Relaxed point defects in SnTeAl2 (P-4m2)

Each is one defect in a periodic cell, named by the atoms that it adds and removes. Nearby atoms may have rearranged, and its site needn't be the most stable one. Unless it was free, the lattice is the bulk crystal's, which may come from another functional.

One Te vacancy (Al24Sn12Te11, charge +2), relaxed in r2SCAN+rVV10:
47
Lattice="-4.4485 -8.897 -6.0791 4.4485 -8.897 6.0791 -8.897 4.4485 6.0791" pbc="T T T"
Te -6.828 -6.657 -3.019
Al -2.218 -13.417 -1.363
Al -6.699 -8.926 -1.44
Al -6.72 -4.404 -1.413
Al -2.221 -9.304 -1.188
Al -2.229 -4.04 -1.188
Sn -4.494 -8.871 -0.039
Sn -8.93 -4.489 0.042
Sn -4.495 -4.478 -0.033
Sn 0.013 -0.047 0.032
Al -0.426 -15.574 1.201
Al -8.474 -2.216 1.182
Al -4.481 -11.114 1.356
Al -0.057 -11.085 1.409
Al -8.836 -6.716 1.407
Al -4.398 -6.68 1.385
Al -0.046 -6.688 1.384
Al -0.001 -2.28 1.393
Al -4.365 -2.225 1.352
Te -6.693 -11.113 3.026
Te -2.274 -11.081 3.039
Te 2.188 -10.981 3.04
Te -11.095 -6.793 3.02
Te -6.629 -6.719 3.039
Te -2.22 -6.677 3.043
Te -2.19 -2.252 3.028
Te -6.534 -2.233 3.055
Al -6.682 -13.271 4.7
Al -6.66 -8.951 4.689
Al -2.225 -8.88 4.71
Al 2.211 -8.792 4.711
Al -6.613 -4.507 4.653
Al -2.208 -4.456 4.692
Al -6.629 0.035 4.658
Sn -8.836 -4.432 6.032
Sn -8.846 -0.046 6.033
Sn -8.862 -8.862 6.114
Sn -0.007 -8.874 6.099
Sn -4.467 -8.839 6.117
Sn -4.426 -4.453 6.075
Sn 0.001 -4.452 6.085
Sn -4.434 -0.006 6.069
Al -4.468 -2.227 7.438
Al -0.13 -6.657 7.478
Al -4.456 -6.628 7.509
Te -6.683 -2.209 9.091
Te -2.281 -6.624 9.165

One Te vacancy (Al24Sn12Te11, charge -2), loosely relaxed in r2SCAN+rVV10:
47
Lattice="-4.4485 -8.897 -6.0791 4.4485 -8.897 6.0791 -8.897 4.4485 6.0791" pbc="T T T"
Al -3.988 -6.637 -3.903
Te -6.743 -6.602 -2.962
Al -2.17 -8.365 -2.113
Al -2.273 -4.979 -2.087
Al -2.17 -13.385 -1.358
Al -6.628 -8.866 -1.385
Al -6.708 -4.37 -1.238
Sn -4.225 -8.802 -0.274
Sn -0.208 -4.515 -0.264
Sn -0.186 -8.888 -0.25
Sn -4.267 -4.484 -0.213
Sn -8.868 -8.9 -0.001
Sn 0.025 -13.547 0.148
Sn 0.029 -17.565 0.175
Sn -8.928 -4.233 0.238
Al -4.348 -11.019 1.233
Al -0.001 -2.244 1.222
Al -0.032 -11.118 1.257
Al -4.459 -6.669 1.283
Al -0.087 -6.703 1.273
Al -4.378 -2.282 1.302
Al -8.896 -6.643 1.394
Al -9.43 -2.256 2.223
Te -6.586 -11.07 2.99
Te -2.227 -11.104 3.027
Te 2.164 -11.149 3.02
Te -11.141 -6.629 2.97
Te -6.618 -2.277 3.001
Te -2.184 -2.238 2.993
Te -6.64 -6.722 3.068
Te -2.281 -6.738 3.064
Al -2.217 -4.475 4.647
Al 2.254 -8.819 4.75
Al -6.674 -4.443 4.716
Al -6.682 -0.081 4.719
Al -6.65 -13.237 4.787
Al -2.315 -8.978 4.808
Al -6.655 -8.941 4.782
Sn -0.016 -8.867 6.108
Sn -4.422 -4.491 6.089
Sn 0.006 -4.446 6.058
Sn -4.511 -9.12 6.356
Al -4.483 -6.721 7.517
Al -4.425 -2.238 7.477
Al -0.036 -6.635 7.554
Te -6.721 -2.213 9.041
Te -2.26 -6.622 9.228

One Te vacancy (Al24Sn12Te11, charge -1, atomic moments summing to 0.4 μB), loosely relaxed in r2SCAN+rVV10:
47
Lattice="-4.4485 -8.897 -6.0791 4.4485 -8.897 6.0791 -8.897 4.4485 6.0791" pbc="T T T"
Sn -4.385 -8.655 -5.858
Te -6.687 -6.585 -2.993
Al -1.983 -8.507 -1.95
Al -2.454 -4.83 -1.923
Al -2.197 -13.359 -1.384
Al -6.591 -8.859 -1.414
Al -6.732 -4.393 -1.268
Sn -4.179 -8.768 -0.301
Sn -0.239 -4.508 -0.28
Sn -4.373 -4.441 -0.094
Sn -4.438 -13.321 -0.009
Sn 0.018 -13.355 0.064
Sn -8.951 -4.388 0.149
Al -4.327 -10.991 1.217
Al -0.03 -2.237 1.209
Al -0.016 -11.053 1.348
Al -4.422 -6.672 1.31
Al -0.052 -6.662 1.3
Al -8.903 -6.739 1.354
Al -4.399 -2.229 1.351
Al 0.395 -15.302 1.895
Al -9.447 -2.468 1.995
Te -11.137 -6.702 2.944
Te -6.583 -11.073 3
Te -6.623 -6.722 3.028
Te -6.683 -2.3 2.976
Te -2.179 -2.252 3.003
Te -2.239 -11.096 3.054
Te 2.161 -11.082 3.098
Te -2.26 -6.765 3.087
Al -2.207 -4.492 4.661
Al -6.616 -4.449 4.684
Al -6.71 -0.107 4.689
Al -6.685 -13.284 4.75
Al -6.641 -8.911 4.751
Al 2.262 -8.776 4.823
Al -2.35 -9 4.875
Sn -8.941 -4.428 5.928
Sn -4.414 -0.067 6.022
Sn -0.029 -8.84 6.132
Sn -4.404 -4.537 6.103
Sn -4.579 -9.164 6.411
Al -4.522 -6.758 7.528
Al -4.398 -2.273 7.461
Al -0.034 -6.609 7.553
Te -6.678 -2.213 9.07
Te -2.275 -6.656 9.203

One Te vacancy (Al24Sn12Te11, charge -3, atomic moments summing to 0.5 μB), relaxed in r2SCAN+rVV10:
47
Lattice="-4.4485 -8.897 -6.0791 4.4485 -8.897 6.0791 -8.897 4.4485 6.0791" pbc="T T T"
Sn -4.417 -8.679 -5.873
Al -3.955 -6.639 -3.924
Te -6.733 -6.602 -2.959
Al -2.182 -8.372 -2.144
Al -2.271 -4.975 -2.135
Al -2.154 -13.372 -1.352
Al -6.622 -8.866 -1.384
Al -6.716 -4.378 -1.223
Sn -0.201 -8.893 -0.253
Sn -4.22 -8.813 -0.261
Sn -0.224 -4.516 -0.267
Sn -4.26 -4.479 -0.22
Sn -4.436 -13.341 -0.01
Sn -8.867 -8.908 -0.001
Sn 0.031 -13.541 0.176
Sn -8.934 -4.238 0.256
Al 0.013 -2.263 1.206
Al -0.026 -11.104 1.253
Al -4.362 -11.017 1.251
Al -4.449 -6.662 1.27
Al -0.083 -6.702 1.251
Al -4.388 -2.286 1.299
Al -8.902 -6.649 1.375
Al -9.456 -2.255 2.201
Te -6.599 -11.076 3.019
Te -2.23 -11.101 3.044
Te 2.17 -11.106 3.023
Te -11.138 -6.671 2.979
Te -6.636 -6.713 3.049
Te -6.635 -2.274 3.001
Te -2.18 -2.237 2.99
Te -2.271 -6.728 3.061
Al -2.212 -4.464 4.651
Al -6.685 -4.439 4.714
Al -6.691 -0.084 4.723
Al -6.657 -13.262 4.811
Al -2.32 -8.964 4.818
Al -6.659 -8.916 4.801
Al 2.271 -8.83 4.753
Sn -0.009 -8.868 6.107
Sn -4.425 -4.481 6.085
Sn -4.511 -9.116 6.358
Al -4.489 -6.716 7.494
Al -4.422 -2.238 7.483
Al -0.03 -6.641 7.551
Te -6.72 -2.213 9.051
Te -2.264 -6.632 9.22

One Sn vacancy (Al24Sn11Te12, charge -4), loosely relaxed in r2SCAN+rVV10:
47
Lattice="-4.4485 -8.897 -6.0791 4.4485 -8.897 6.0791 -8.897 4.4485 6.0791" pbc="T T T"
Te -2.257 -11.069 -3.075
Te -6.679 -6.708 -3.135
Al -6.712 -8.881 -1.455
Al -2.175 -13.284 -1.399
Al -2.169 -8.896 -1.402
Al -6.828 -4.524 -1.411
Al -2.214 -4.507 -1.424
Sn -9.194 -4.462 -0.173
Sn -4.522 -4.433 -0.061
Sn -4.443 -13.346 0.007
Sn -4.452 -8.893 -0.049
Sn 0.021 -13.522 0.077
Sn 0.024 -8.907 0.085
Sn -0.028 -4.307 0.084
Al 0.011 -16.17 0.907
Al 0.002 -1.661 0.899
Al -8.95 -6.612 1.342
Al -8.926 -2.296 1.327
Al -4.454 -2.165 1.325
Al 0.088 -11.232 1.413
Al -4.531 -11.103 1.398
Al -4.461 -6.654 1.352
Al 0.095 -6.591 1.425
Te -2.234 -11.138 3.021
Te -6.686 -6.637 3.031
Te -2.226 -6.643 3.039
Te -11.138 -2.285 2.986
Te -6.687 -2.242 3.021
Te -2.231 -2.193 2.965
Te -6.704 -11.111 3.094
Te 2.276 -6.649 3.134
Al -6.677 -8.903 4.677
Al -2.076 -8.906 4.722
Al -6.656 -4.434 4.721
Al -2.23 -4.37 4.68
Al -6.733 0.013 4.679
Al -7.525 -13.388 5.339
Al 3.103 -8.905 5.347
Sn 0.302 -8.878 5.929
Sn -4.386 -8.917 6.035
Sn -4.434 -4.445 6.143
Sn -4.466 0.011 6.063
Al -0.072 -6.739 7.449
Al -4.437 -6.733 7.503
Al -4.452 -2.173 7.521
Te -6.616 -6.699 9.184
Te -2.263 -6.674 9.162

One Sn vacancy (Al24Sn11Te12, charge +2), relaxed in r2SCAN+rVV10:
47
Lattice="-4.4485 -8.897 -6.0791 4.4485 -8.897 6.0791 -8.897 4.4485 6.0791" pbc="T T T"
Te -2.314 -6.747 -3.157
Te -2.323 -11.115 -3.105
Te -6.614 -6.718 -3.116
Al -6.764 -4.462 -1.451
Al -2.354 -4.49 -1.484
Al -2.232 -13.354 -1.412
Al -6.674 -8.871 -1.394
Al -2.269 -8.916 -1.41
Sn -4.425 -13.356 0.024
Sn -4.467 -8.908 0.015
Sn -4.537 -4.453 -0.013
Sn -8.987 -4.445 0.063
Al -0.016 -15.701 1.095
Al -0.096 -2.321 1.308
Al -4.469 -11.134 1.391
Al -8.936 -6.697 1.402
Al -4.464 -6.677 1.366
Al -4.455 -2.258 1.409
Al -8.883 -2.192 1.402
Al 0.05 -11.115 1.479
Al 0.026 -6.714 1.47
Te -2.216 -11.122 3.035
Te -6.675 -6.655 3.018
Te -2.213 -6.664 3.034
Te -6.672 -2.224 3.046
Te -2.217 -2.208 3.035
Te -6.732 -11.121 3.067
Al -6.552 -8.866 4.639
Al -6.657 0.027 4.64
Al -2.095 -8.889 4.654
Al -6.645 -4.454 4.675
Al -2.193 -4.473 4.713
Al -6.913 -13.231 4.875
Al 2.551 -8.863 5.032
Sn -8.952 -0.102 5.921
Sn -8.828 -8.847 5.979
Sn -8.897 -4.468 6.028
Sn -4.332 -8.881 6.082
Sn -4.436 -4.432 6.073
Sn -4.461 0.012 6.063
Sn 0.092 -8.881 6.188
Al -4.466 -2.21 7.449
Al -4.439 -6.65 7.469
Al -0.031 -6.629 7.553
Te -6.6 -6.613 9.202
Te -2.306 -6.567 9.203
Te -6.605 -2.267 9.189

One Sn vacancy (Al24Sn11Te12, charge -2), loosely relaxed in r2SCAN+rVV10:
47
Lattice="-4.4485 -8.897 -6.0791 4.4485 -8.897 6.0791 -8.897 4.4485 6.0791" pbc="T T T"
Te -6.719 -6.675 -3.085
Te -2.228 -11.052 -2.969
Al -2.157 -13.353 -1.358
Al -6.72 -8.786 -1.392
Al -2.162 -8.79 -1.388
Al -6.714 -4.536 -1.407
Al -2.185 -4.46 -1.367
Al 0.005 -17.112 0.046
Sn -4.424 -13.346 -0.008
Sn -4.438 -8.837 -0.048
Sn -8.893 -4.402 0.038
Sn -4.468 -4.423 -0.013
Sn 0.015 -13.947 0.079
Sn 0.007 -9.006 0.093
Sn -8.9 -8.848 0.064
Sn -0.018 -4.18 0.11
Al -4.412 -11.081 1.315
Al -0.004 -1.668 1.348
Al 0.027 -11.453 1.373
Al -8.936 -6.615 1.445
Al -4.485 -6.645 1.396
Al -0.009 -6.598 1.359
Al -4.479 -2.189 1.395
Al -8.887 -2.196 1.477
Te -2.224 -11.159 3.034
Te -6.606 -11.072 2.988
Te -2.243 -6.641 3.044
Te 2.199 -6.627 3.017
Te -2.255 -2.137 3.048
Te 2.231 -11.091 3.101
Te -6.695 -6.648 3.102
Te -11.061 -2.178 3.053
Te -6.668 -2.159 3.122
Al -6.707 -8.935 4.729
Al -2.22 -8.897 4.687
Al -6.67 -4.423 4.748
Al -2.201 -4.386 4.68
Al -6.753 -13.17 4.826
Al 2.31 -8.766 4.817
Al -6.695 0.097 4.771
Sn -4.442 -8.892 6.097
Sn -0.015 -8.842 6.103
Sn -4.417 -4.429 6.102
Al -4.454 -6.662 7.507
Al -4.444 -2.196 7.486
Al -0.055 -6.632 7.563
Te -2.283 -6.564 9.215

One Sn vacancy (Al24Sn11Te12, charge -3, atomic moments summing to 0.4 μB), loosely relaxed in r2SCAN+rVV10:
47
Lattice="-4.4485 -8.897 -6.0791 4.4485 -8.897 6.0791 -8.897 4.4485 6.0791" pbc="T T T"
Te -2.282 -11.077 -3.072
Te -6.672 -6.694 -3.115
Te -2.281 -6.719 -3.1
Al -2.157 -13.305 -1.415
Al -6.719 -8.878 -1.442
Al -2.187 -8.891 -1.405
Al -6.901 -4.501 -1.414
Al -2.282 -4.487 -1.446
Sn -9.257 -4.459 -0.082
Sn -4.411 -13.354 0.009
Sn -4.461 -8.898 -0.043
Sn -4.579 -4.44 -0.05
Sn -0.07 -4.346 0.047
Sn 0.02 -8.898 0.063
Al -0.014 -16.023 0.956
Al -0.016 -1.777 0.961
Al -8.949 -2.254 1.349
Al 0.106 -11.203 1.405
Al -4.526 -11.109 1.393
Al -8.973 -6.651 1.367
Al -4.469 -6.665 1.355
Al 0.09 -6.603 1.42
Al -4.445 -2.201 1.357
Te -2.219 -11.142 3.007
Te -2.212 -6.651 3.032
Te -6.692 -6.644 3.026
Te -6.7 -2.245 3.021
Te -2.21 -2.195 2.975
Te -6.699 -11.127 3.083
Te 2.281 -6.661 3.118
Al -6.611 -8.915 4.649
Al -1.997 -8.919 4.681
Al -6.65 -4.442 4.717
Al -2.198 -4.391 4.682
Al -6.755 0.016 4.658
Al -7.606 -13.378 5.336
Al 3.151 -8.875 5.333
Sn -4.314 -8.913 6.019
Sn 0.356 -8.895 6.004
Sn -8.829 -9.013 6.115
Sn -4.419 -4.444 6.122
Sn -4.492 0.002 6.051
Al -4.414 -6.727 7.482
Al -0.042 -6.72 7.472
Al -4.445 -2.182 7.508
Te -6.602 -6.691 9.162
Te -2.249 -6.677 9.151

One Al vacancy (Al23Sn12Te12, charge -1), relaxed in r2SCAN+rVV10:
47
Lattice="-4.4485 -8.897 -6.0791 4.4485 -8.897 6.0791 -8.897 4.4485 6.0791" pbc="T T T"
Te -6.694 -6.681 -3.102
Te -2.231 -11.099 -2.993
Al -2.212 -13.422 -1.397
Al -6.699 -8.791 -1.412
Al -2.179 -8.813 -1.419
Al -6.709 -4.565 -1.414
Al -2.203 -4.519 -1.398
Sn -4.433 -8.87 -0.059
Sn 0.001 -9.056 0.037
Sn -8.891 -8.885 0.023
Sn -4.464 -4.464 -0.027
Sn -8.886 -4.43 0.033
Sn -0.013 -4.293 0.046
Al -4.394 -11.115 1.293
Al -0.031 -6.677 1.343
Al 0.008 -11.452 1.394
Al -8.939 -6.661 1.407
Al -4.477 -6.682 1.382
Al -4.46 -2.236 1.371
Al 0 -1.895 1.396
Al -8.895 -2.223 1.462
Te -6.608 -11.122 2.946
Te -2.225 -11.189 3.031
Te -2.237 -6.678 3.03
Te -11.079 -2.212 3.014
Te -2.239 -2.163 3.039
Te 2.237 -11.15 3.06
Te -6.701 -6.699 3.066
Te -6.659 -2.214 3.082
Al -6.654 -13.252 4.697
Al -6.666 -8.982 4.68
Al -2.209 -8.927 4.67
Al 2.222 -8.838 4.695
Al -6.671 -4.472 4.704
Al -2.198 -4.429 4.663
Al -6.678 0.032 4.727
Sn -8.886 -12.82 6.075
Sn -8.883 -9.431 6.084
Sn -4.43 -8.932 6.071
Sn -0.011 -8.882 6.098
Sn -4.425 -4.461 6.06
Sn 0.01 -4.489 6.069
Al -4.442 -2.233 7.439
Al -4.453 -6.694 7.452
Al -0.021 -6.671 7.549
Te -6.704 -2.237 9.049
Te -2.276 -6.639 9.159

One interstitial Te atom (Al24Sn12Te13, charge -2), loosely relaxed in r2SCAN+rVV10:
49
Lattice="-4.4485 -8.897 -6.0791 4.4485 -8.897 6.0791 -8.897 4.4485 6.0791" pbc="T T T"
Te -3.271 -8.691 -3.731
Te -6.878 -6.675 -3.018
Al -6.636 -8.885 -1.381
Al -2.211 -8.45 -1.388
Al -2.122 -13.695 -1.334
Al -6.792 -4.436 -1.295
Al -2.11 -3.916 -1.196
Sn -0.046 -9.017 -0.06
Sn -4.404 -13.361 -0.024
Sn -8.846 -8.862 0.002
Sn -4.414 -8.81 0.047
Sn -4.464 -4.372 -0.012
Sn 0.063 -13.696 0.12
Sn -9.04 -4.441 0.192
Sn 0.066 -4.309 0.223
Al -0.497 -16.018 1.137
Al -0.182 -11.331 1.232
Al -4.437 -11.096 1.325
Al -0.06 -6.721 1.251
Al -4.466 -6.6 1.413
Al -4.456 -2.175 1.408
Al -8.924 -6.741 1.541
Al -8.882 -2.142 1.555
Al 0.217 -2.123 1.646
Te 2.045 -11.059 2.801
Te -6.65 -11.176 3.016
Te -2.281 -11.151 3.038
Te -2.21 -6.658 3.012
Te -2.215 -2.195 3.031
Te -6.647 -6.69 3.11
Te -6.607 -2.182 3.113
Te -10.824 -7.093 3.358
Te -10.667 -1.583 3.405
Al 1.921 -8.898 4.332
Al -6.684 -9.01 4.701
Al -2.266 -8.879 4.657
Al -6.667 -4.452 4.715
Al -2.177 -4.418 4.651
Al -6.832 -13.377 4.786
Al -6.683 0.012 4.782
Sn 4.041 -9.303 5.644
Sn -4.402 -4.45 6.047
Sn -4.452 -8.931 6.063
Sn -0.058 -8.862 6.058
Al -4.484 -6.68 7.411
Al -4.405 -2.219 7.414
Al -0.157 -6.658 7.478
Te -6.728 -2.294 8.945
Te -2.313 -6.722 9.145

One interstitial Te atom (Al24Sn12Te13, charge -1, atomic moments summing to 0.5 μB), loosely relaxed in r2SCAN+rVV10:
49
Lattice="-4.4485 -8.897 -6.0791 4.4485 -8.897 6.0791 -8.897 4.4485 6.0791" pbc="T T T"
Te -3.158 -8.387 -3.72
Te -6.901 -6.705 -3.004
Te -2.092 -11.51 -2.818
Al -2.256 -9.06 -1.355
Al -6.691 -8.92 -1.358
Al -2.206 -13.69 -1.344
Al -6.788 -4.477 -1.322
Al -2.215 -4.024 -1.292
Sn 0.007 -13.509 0.05
Sn -8.901 -8.869 0.031
Sn -0.023 -8.94 -0.019
Sn -4.483 -4.472 -0.031
Sn -4.472 -8.944 0.059
Sn 0.01 -4.145 0.146
Sn -8.997 -4.427 0.167
Al -0.489 -15.774 1.207
Al -0.111 -6.588 1.215
Al -0.174 -11.219 1.286
Al -4.5 -11.185 1.38
Al -4.446 -6.696 1.383
Al -4.383 -2.258 1.373
Al -8.934 -6.71 1.512
Al -8.794 -2.144 1.526
Al 0.177 -1.895 1.59
Te -6.695 -11.167 3.044
Te -2.3 -11.177 3.047
Te -2.231 -6.689 3.017
Te -2.177 -2.188 3.024
Te -6.656 -6.697 3.074
Te -6.497 -2.189 3.079
Te -10.195 -1.774 3.743
Al 1.916 -8.957 4.365
Al -2.19 -4.44 4.634
Al -6.689 -8.967 4.7
Al -2.282 -8.924 4.658
Al -6.67 -4.445 4.686
Al -6.768 -13.344 4.762
Al -6.704 0.019 4.75
Sn 4.11 -9.003 5.676
Sn -4.412 -4.44 6.026
Sn -4.467 -8.917 6.071
Sn -0.072 -8.939 6.059
Sn -0.005 -4.523 6.076
Al -4.454 -6.664 7.401
Al -4.445 -2.232 7.426
Al -0.161 -6.729 7.466
Te -6.81 -6.658 8.899
Te -6.762 -2.307 8.95
Te -2.309 -6.692 9.145

One interstitial Sn atom (Al24Sn13Te12, charge +2), relaxed in r2SCAN+rVV10:
49
Lattice="-4.4485 -8.897 -6.0791 4.4485 -8.897 6.0791 -8.897 4.4485 6.0791" pbc="T T T"
Te -2.235 -11.148 -3.016
Te -2.278 -6.7 -2.978
Te -6.852 -6.67 -2.934
Al -2.252 -13.404 -1.417
Al -2.224 -8.956 -1.353
Al -6.671 -4.375 -1.391
Al -2.241 -4.414 -1.391
Al -6.696 -8.936 -1.349
Sn -0.024 -13.352 -0.001
Sn -8.903 -8.904 0.045
Sn -4.46 -8.883 0.001
Sn -0.027 -4.477 0
Sn -8.918 -4.45 -0.011
Sn -4.452 -4.436 -0.011
Sn -0.013 -0.043 -0.017
Al -4.418 -11.122 1.338
Al 0.034 -11.111 1.394
Al -8.96 -6.677 1.4
Al -4.419 -6.656 1.353
Al -0.062 -6.697 1.386
Al 0.019 -2.271 1.407
Al -4.382 -2.227 1.375
Al -0.275 -15.594 1.505
Al -8.71 -2.223 1.516
Te -6.68 -6.512 2.95
Te -6.677 -11.107 2.972
Te -2.216 -11.126 3.003
Te 2.187 -6.682 3.011
Te -2.203 -2.211 3.041
Te -2.254 -6.684 3.053
Te -6.54 -2.228 3.108
Al -6.681 -13.581 4.536
Al -6.699 -8.673 4.549
Al 2.201 -8.861 4.643
Al -2.205 -8.935 4.653
Al -6.638 -4.427 4.729
Al -2.199 -4.448 4.666
Al -6.674 -0.04 4.742
Sn -4.463 -8.904 6.035
Sn -6.707 -11.139 6.074
Sn 0.007 -8.918 6.067
Sn -8.882 -4.458 6.069
Sn -4.399 -4.464 6.081
Sn 0.001 -4.46 6.079
Al -4.515 -6.685 7.439
Al -0.034 -6.694 7.421
Al -4.503 -2.246 7.455
Te -2.26 -6.852 9.028
Te -6.67 -6.664 9.118

One interstitial Sn atom (Al24Sn13Te12, charge -2), loosely relaxed in r2SCAN+rVV10:
49
Lattice="-4.4485 -8.897 -6.0791 4.4485 -8.897 6.0791 -8.897 4.4485 6.0791" pbc="T T T"
Sn -4.487 -8.9 -6.011
Te -6.911 -6.793 -3.225
Te -2.145 -11.179 -2.93
Sn -3.348 -6.191 -2.149
Al -6.45 -4.623 -1.652
Al -2.205 -13.386 -1.365
Al -6.703 -8.872 -1.43
Al -2.242 -8.67 -1.438
Al -2.194 -4.062 -1.278
Sn -8.598 -4.579 -0.207
Sn 0.005 -13.42 0.048
Sn -4.469 -8.976 -0.03
Sn -8.87 -8.895 0.052
Sn 0.002 -4.379 0.094
Sn -4.488 -4.288 0.13
Al -8.356 -2.286 1.141
Al -4.439 -6.664 1.25
Al -0.051 -11.117 1.3
Al -4.591 -11.174 1.392
Al -8.846 -6.663 1.428
Al 0.011 -6.661 1.353
Al 0.024 -15.598 1.541
Al 0.106 -2.203 1.493
Al -4.476 -2.086 1.474
Te -10.548 -3.228 2.128
Te -2.269 -11.157 2.956
Te 2.183 -10.946 2.992
Te -2.221 -6.665 2.957
Te -2.219 -2.21 3.037
Te -6.724 -11.154 3.144
Te -6.607 -6.685 3.067
Te -6.574 -2.14 3.18
Al -2.25 -8.901 4.587
Al -2.227 -4.451 4.638
Al -6.69 -8.917 4.736
Al 2.237 -8.846 4.683
Al -6.658 -4.466 4.714
Al -6.684 0.077 4.799
Al -6.618 -13.329 4.893
Sn -0.042 -8.876 6
Sn -8.919 -4.419 6.041
Sn -4.418 -8.893 6.066
Sn -4.417 -4.463 6.085
Sn -0.027 -4.487 6.06
Al -0.236 -6.699 7.437
Al -4.465 -6.684 7.48
Al -4.439 -2.24 7.486
Te -6.666 -2.199 9.123
Te -2.322 -6.658 9.182

One interstitial Sn atom (Al24Sn13Te12, charge +1, atomic moments summing to 0.3 μB), relaxed in r2SCAN+rVV10:
49
Lattice="-4.4485 -8.897 -6.0791 4.4485 -8.897 6.0791 -8.897 4.4485 6.0791" pbc="T T T"
Te -2.243 -11.128 -2.992
Te -6.817 -6.679 -2.962
Te -2.269 -6.7 -2.944
Al -2.24 -13.395 -1.397
Al -6.683 -4.404 -1.386
Al -2.239 -4.424 -1.358
Al -6.708 -8.924 -1.341
Al -2.234 -8.941 -1.313
Sn -8.952 -4.457 -0.054
Sn -4.48 -8.887 0.034
Sn -0.02 -4.46 0.028
Sn -4.461 -4.434 -0.001
Sn -8.912 -8.893 0.064
Al -4.417 -11.129 1.362
Al 0.045 -11.125 1.392
Al -8.986 -6.653 1.395
Al -0.046 -6.689 1.4
Al -4.443 -6.649 1.371
Al -4.392 -2.224 1.381
Al 0.019 -2.248 1.414
Al -0.21 -15.595 1.466
Al -8.729 -2.227 1.496
Te -6.662 -11.109 2.982
Te -2.215 -11.142 3.016
Te 2.21 -6.679 3.027
Te -6.701 -6.431 2.951
Te 2.228 -11.132 3.053
Te -2.254 -6.683 3.059
Te -6.556 -2.222 3.106
Te -2.22 -2.209 3.059
Al -6.693 -13.601 4.427
Al -6.705 -8.66 4.433
Al -2.213 -8.939 4.659
Al 2.223 -8.874 4.655
Al -2.214 -4.452 4.685
Al -6.646 -4.411 4.732
Al -6.68 -0.041 4.749
Sn -6.652 -11.132 6.028
Sn -4.494 -8.899 5.994
Sn -8.869 4.396 6.039
Sn -8.879 -8.894 6.05
Sn 0.014 -8.921 6.057
Sn -8.879 -4.459 6.095
Sn -4.413 -4.467 6.105
Sn -0.002 -4.465 6.09
Al -4.534 -6.705 7.432
Al -0.047 -6.707 7.43
Al -4.471 -2.239 7.466
Te -2.275 -6.933 9.023

One interstitial Sn atom (Al24Sn13Te12, charge -1, atomic moments summing to 0.4 μB), loosely relaxed in r2SCAN+rVV10:
49
Lattice="-4.4485 -8.897 -6.0791 4.4485 -8.897 6.0791 -8.897 4.4485 6.0791" pbc="T T T"
Sn -4.454 -8.886 -6.042
Te -6.974 -6.747 -3.218
Sn -3.435 -6.297 -2.104
Al -6.522 -4.572 -1.643
Al -2.078 -8.961 -1.497
Al -6.725 -8.862 -1.481
Al -2.179 -13.473 -1.351
Al -2.241 -4.159 -1.149
Sn -4.413 -8.757 -0.188
Sn -8.656 -4.527 -0.184
Sn -8.859 -8.897 0.041
Sn 0.018 -13.444 0.085
Sn 0.021 -4.405 0.102
Sn -4.569 -4.21 0.145
Al -8.393 -2.274 1.219
Al -0.008 -11.146 1.344
Al -4.488 -11.025 1.282
Al -4.475 -6.568 1.319
Al -8.82 -6.66 1.396
Al 0.009 -6.671 1.382
Al 0.095 -2.199 1.454
Al -4.505 -1.998 1.475
Al -0.075 -15.632 1.567
Te -10.558 -3.269 2.256
Te -2.256 -11.117 2.941
Te 2.183 -11.069 3.05
Te -2.238 -6.655 2.968
Te -2.227 -2.195 3
Te -6.654 -11.126 3.051
Te -11.023 -6.858 3.098
Te -6.629 -6.711 3.093
Te -6.572 -2.14 3.203
Al -2.253 -8.891 4.603
Al -2.233 -4.43 4.618
Al -6.679 -8.969 4.749
Al 2.244 -8.905 4.689
Al -6.627 -4.477 4.726
Al -6.621 -13.316 4.792
Al -6.674 0.086 4.79
Sn -0.038 -8.793 5.996
Sn -0.021 -4.387 6.014
Sn -4.417 -8.902 6.089
Sn -8.854 -4.45 6.102
Sn -4.398 -4.469 6.097
Al -0.266 -6.595 7.407
Al -4.493 -6.689 7.491
Al -4.425 -2.238 7.473
Te -6.648 -2.267 9.117
Te -2.335 -6.648 9.168

One interstitial Al atom (Al25Sn12Te12, charge +3), relaxed in r2SCAN+rVV10:
49
Lattice="-4.4485 -8.897 -6.0791 4.4485 -8.897 6.0791 -8.897 4.4485 6.0791" pbc="T T T"
Te -2.242 -11.114 -2.985
Te -2.223 -6.754 -3.013
Te -6.685 -6.687 -3.04
Al -6.542 -4.453 -1.492
Al -6.676 -8.89 -1.367
Al -2.208 -13.514 -1.277
Al -2.246 -4.316 -1.275
Al -2.219 -8.933 -1.236
Sn -8.834 -4.44 -0.084
Sn -4.482 -8.896 0.036
Sn -4.473 -4.477 0.087
Al -11.101 -4.48 1.301
Al -0.036 -15.524 1.387
Al -4.442 -11.125 1.376
Al -0.016 -11.113 1.408
Al -8.873 -6.71 1.396
Al -4.448 -6.709 1.438
Al -0.03 -6.676 1.412
Al -8.851 -2.176 1.377
Al -4.449 -2.221 1.426
Al -0.059 -2.249 1.403
Te -6.678 -11.101 3.006
Te -2.235 -11.117 3.045
Te -6.686 -6.658 3.05
Te -2.224 -6.681 3.059
Te -6.678 -2.238 3.059
Te -2.238 -2.207 3.069
Al -6.669 -13.33 4.528
Al 2.107 -8.914 4.603
Al -6.643 -8.901 4.659
Al -2.187 -8.894 4.696
Al -6.661 -4.456 4.698
Al -2.228 -4.461 4.675
Al -6.67 0.015 4.656
Sn -4.428 -8.877 6.049
Sn -8.835 -8.869 6.077
Sn 0.005 -8.901 6.142
Sn -8.85 -4.443 6.114
Sn -4.439 -4.441 6.062
Sn -0.021 -4.429 6.067
Sn -8.87 -0.017 6.079
Sn -4.468 -0.004 6.062
Al -4.451 -6.658 7.434
Al 0.003 -6.643 7.445
Al -4.458 -2.229 7.439
Te -6.666 -6.68 9.121
Te -2.231 -6.675 9.088
Te -6.661 -2.253 9.114
Sn -4.494 -4.432 12.091
